Relaxed surfaces of Al2Ge3Se2 (R-3m)

Miller indices refer to the conventional cell with roughly a = 3.9 Å, c = 77.3 Å. A slab's termination, or an adsorbate's site, needn't be the most stable one. Unless it was free, the lattice is the bulk crystal's, which may come from another functional.

A (0001) slab (4 Al, 6 Ge and 4 Se atoms), relaxed in r2SCAN+rVV10 with the first 6 atoms held:
14
Lattice="3.8833 0 0 -1.9417 3.3631 0 0 0 36.3305" pbc="T T F"
Al 0 2.242 13.789
Se 0 0 14.847
Se 0 2.242 18.18
Al 0 0 19.24
Ge 0 0 21.686
Ge 1.942 1.121 22.558
Se 0 0 6.96
Al 1.942 1.121 8.018
Ge 1.942 1.121 10.46
Ge 0 2.242 11.347
Ge 1.942 1.121 24.992
Ge 0 2.242 25.864
Al 0 2.242 28.31
Se 0 0 29.371

A (11-26) slab (24 Al, 36 Ge and 24 Se atoms), relaxed in r2SCAN+rVV10:
84
Lattice="6.7261 0 0 2.242 26.0345 0 0 0 25.3074" pbc="T T F"
Ge 6.008 25.607 7.106
Ge 2.209 1.521 7.298
Ge 7.678 12.906 7.335
Se 4.712 16.238 7.459
Se 5.734 4.7 7.669
Al 6.718 15.13 7.894
Se 6.821 20.24 7.862
Al 0.932 3.472 8.148
Ge 4.5 23.868 8.23
Se 1.102 8.616 8.292
Ge 5.518 12.077 8.487
Al 4.952 21.466 8.462
Ge 2.155 24.517 8.457
Ge 0.121 0.889 8.878
Al 5.869 9.694 8.874
Ge 3.14 12.932 8.868
Ge 4.326 1.36 9.023
Al 3.473 15.347 9.262
Al 4.48 3.792 9.462
Se 7.991 16.451 9.515
Se 2.245 4.824 9.728
Se 3.492 19.91 9.733
Al 7.907 20.804 9.878
Se 4.442 8.215 10.175
Al 2.178 9.232 10.296
Ge 7.87 23.225 10.279
Ge 5.55 23.954 10.503
Ge 2.223 11.644 10.705
Ge 6.665 12.591 10.702
Ge 3.364 0.291 10.966
Ge 1.126 1.21 11.123
Al 6.816 15.041 11.176
Se 4.586 16.088 11.352
Al 1.137 3.619 11.566
Se 5.573 4.563 11.595
Se 6.788 19.419 11.661
Al 4.528 20.378 11.92
Se 1.059 7.94 12.094
Al 5.538 8.943 12.263
Ge 4.474 22.783 12.304
Ge 2.238 23.7 12.416
Ge 5.591 11.383 12.566
Ge 3.377 12.335 12.742
Ge 0.004 0.017 12.892
Ge 4.494 0.934 13.004
Al 3.43 14.774 13.045
Se 7.909 15.777 13.214
Al 4.44 3.34 13.388
Se 2.18 4.299 13.647
Se 3.396 19.155 13.712
Al 7.832 20.099 13.741
Se 4.382 7.63 13.955
Al 2.152 8.676 14.131
Ge 7.842 22.507 14.184
Ge 5.604 23.426 14.341
Ge 2.304 11.126 14.605
Ge 6.745 12.074 14.602
Ge 5.66 25.798 14.805
Ge 1.098 0.492 15.028
Al 6.791 14.485 15.011
Se 4.526 15.503 15.133
Al 1.062 2.913 15.429
Se 5.476 3.807 15.574
Se 6.723 18.893 15.58
Se 0.977 7.266 15.792
Al 4.488 19.925 15.845
Al 5.495 8.371 16.046
Ge 4.642 22.357 16.284
Ge 5.828 10.786 16.439
Al 3.099 14.023 16.434
Ge 2.121 22.829 16.429
Al 4.016 2.251 16.845
Ge 3.451 11.641 16.821
Ge 2.329 25.235 16.851
Se 7.866 15.101 17.016
Ge 6.71 25.884 17.077
Al 8.036 20.245 17.16
Se 2.147 3.477 17.445
Al 2.25 8.588 17.413
Se 3.235 19.017 17.638
Se 4.256 7.48 17.849
Ge 1.29 10.811 17.973
Ge 6.759 22.196 18.009
Ge 5.203 24.146 18.201

A (0 1 -1 32) slab (24 Al, 36 Ge and 24 Se atoms), relaxed in r2SCAN+rVV10 with the first 42 atoms held:
84
Lattice="3.8833 0 0 0 44.1539 0 0 0 30.2013" pbc="T T F"
Se 1.942 3.55 12.842
Se 1.942 28.412 12.877
Al 0 5.079 13.05
Ge 1.942 9.237 13.077
Ge 0 10.656 13.131
Ge 1.942 14.808 13.148
Al 0 29.939 13.083
Ge 1.942 34.095 13.106
Ge 0 16.227 13.203
Al 1.942 20.386 13.23
Ge 0 35.523 13.173
Al 1.942 39.679 13.197
Se 0 21.915 13.437
Se 0 41.207 13.403
Se 0 0.818 14.803
Se 0 25.679 14.838
Al 1.942 2.347 15.011
Ge 0 6.505 15.037
Al 1.942 27.207 15.044
Ge 1.942 7.924 15.092
Ge 0 12.076 15.109
Ge 0 31.363 15.067
Ge 1.942 32.791 15.134
Ge 1.942 13.495 15.164
Al 0 17.653 15.191
Al 0 36.947 15.157
Se 1.942 19.182 15.398
Se 1.942 38.475 15.363
Se 1.942 22.947 16.799
Se 1.942 42.239 16.764
Ge 1.942 3.773 16.998
Al 0 24.475 17.005
Ge 1.942 28.631 17.028
Al 0 43.768 16.972
Ge 0 5.192 17.053
Ge 1.942 9.344 17.07
Ge 0 10.763 17.125
Ge 0 30.059 17.095
Al 1.942 34.215 17.118
Al 1.942 14.921 17.151
Se 0 35.742 17.324
Se 0 16.45 17.359
Se 0 11.594 7.077
Al 1.942 12.97 7.759
Ge 0 16.396 8.599
Se 1.942 8.895 8.961
Ge 1.942 14.959 9.098
Al 0 10.392 9.253
Se 1.942 34.21 9.343
Al 0 35.479 10.235
Ge 1.942 38.785 10.789
Se 0 6.249 10.89
Ge 0 17.377 10.871
Se 0 31.106 10.892
Al 1.942 7.749 11.136
Ge 0 11.992 11.112
Ge 1.942 13.453 11.067
Al 1.942 32.596 11.201
Ge 0 37.494 11.512
Ge 1.942 18.583 11.568
Ge 0 1.426 18.627
Se 0 20.175 18.722
Al 1.942 21.514 18.825
Ge 1.942 27.313 19.037
Ge 0 6.547 19.133
Ge 1.942 8.009 19.09
Al 0 12.253 19.065
Ge 0 25.844 19.09
Al 0 31.513 19.065
Ge 1.942 2.627 19.336
Se 1.942 13.751 19.311
Se 1.942 33.023 19.295
Ge 0 23.828 20.758
Al 1.942 9.61 20.949
Al 1.942 28.819 20.936
Ge 0 5.046 21.105
Se 0 11.105 21.24
Ge 1.942 22.484 21.233
Se 0 30.314 21.247
Ge 1.942 3.61 21.606
Al 0 25.952 21.85
Al 0 7.036 22.444
Se 1.942 27.179 22.781
Se 1.942 8.41 23.126

A (11-23) slab (24 Al, 36 Ge and 24 Se atoms), relaxed in r2SCAN+rVV10:
84
Lattice="6.7261 0 0 -1.121 25.8164 0 0 0 25.3539" pbc="T T F"
Ge 5.594 1.836 7.14
Ge -0.703 25.684 7.106
Se 2.375 5.03 7.274
Ge 2.591 12.486 7.252
Se 4.481 8.845 7.644
Al 4.294 3.833 7.847
Al 2.582 10.142 8.062
Se 4.548 16.551 8.096
Ge 0.497 13.159 8.213
Se 0.088 20.396 8.244
Ge 4.488 24.046 8.338
Ge 2.134 24.719 8.484
Al -0.19 15.496 8.587
Al 4.945 21.67 8.748
Ge 3.498 1.33 8.771
Ge 0.971 1.799 8.875
Al 1.122 4.257 9.128
Se 5.612 5.301 9.318
Se 1.137 8.753 9.517
Al 5.577 9.68 9.533
Ge 5.577 12.14 9.705
Ge 3.275 13.114 9.697
Al 3.416 15.571 9.936
Se 1.205 16.705 10.141
Se 3.483 20.214 10.134
Al 1.175 21.125 10.208
Ge 1.144 23.57 10.417
Ge 5.544 24.296 10.595
Ge 0.003 0.879 10.89
Ge 4.494 1.812 10.986
Al 4.506 4.246 11.243
Se 2.214 5.189 11.199
Se 4.46 8.562 11.456
Al 2.219 9.603 11.544
Ge 2.259 12.052 11.662
Ge 0.011 12.994 11.723
Al 0.046 15.455 11.955
Se 4.522 16.472 11.971
Se 0.055 19.864 12.083
Al 4.521 20.842 12.279
Ge 4.47 23.268 12.482
Ge 2.232 24.189 12.519
Ge 3.373 0.751 12.835
Ge 1.135 1.672 12.872
Al 1.084 4.098 13.075
Se 5.55 5.076 13.271
Se 1.083 8.468 13.383
Al 5.559 9.485 13.399
Ge 5.594 11.946 13.631
Ge 3.346 12.888 13.692
Al 3.386 15.337 13.81
Se 1.145 16.378 13.898
Al 1.099 20.695 14.11
Se 3.391 19.751 14.154
Ge 1.111 23.128 14.368
Ge 5.602 24.061 14.464
Ge 0.061 0.644 14.759
Ge 4.461 1.37 14.937
Al 4.43 3.815 15.146
Se 2.122 4.726 15.22
Se 4.4 8.235 15.213
Al 2.189 9.369 15.417
Ge 0.029 12.8 15.648
Ge 2.33 11.826 15.657
Al 0.028 15.261 15.821
Se 4.468 16.187 15.837
Se -0.007 19.639 16.036
Al 4.484 20.683 16.226
Ge 4.634 23.141 16.478
Al 0.66 3.27 16.606
Ge 2.107 23.61 16.583
Al 5.795 9.444 16.767
Ge 3.471 0.221 16.87
Ge 1.117 0.894 17.016
Se 5.517 4.544 17.11
Ge 5.108 11.781 17.14
Se 1.057 8.389 17.258
Al 3.023 14.799 17.292
Al 1.311 21.107 17.507
Se 1.124 16.095 17.71
Ge 3.014 12.454 18.101
Se 3.23 19.91 18.08
Ge 0.011 23.104 18.214
Ge 5.187 25.073 18.248
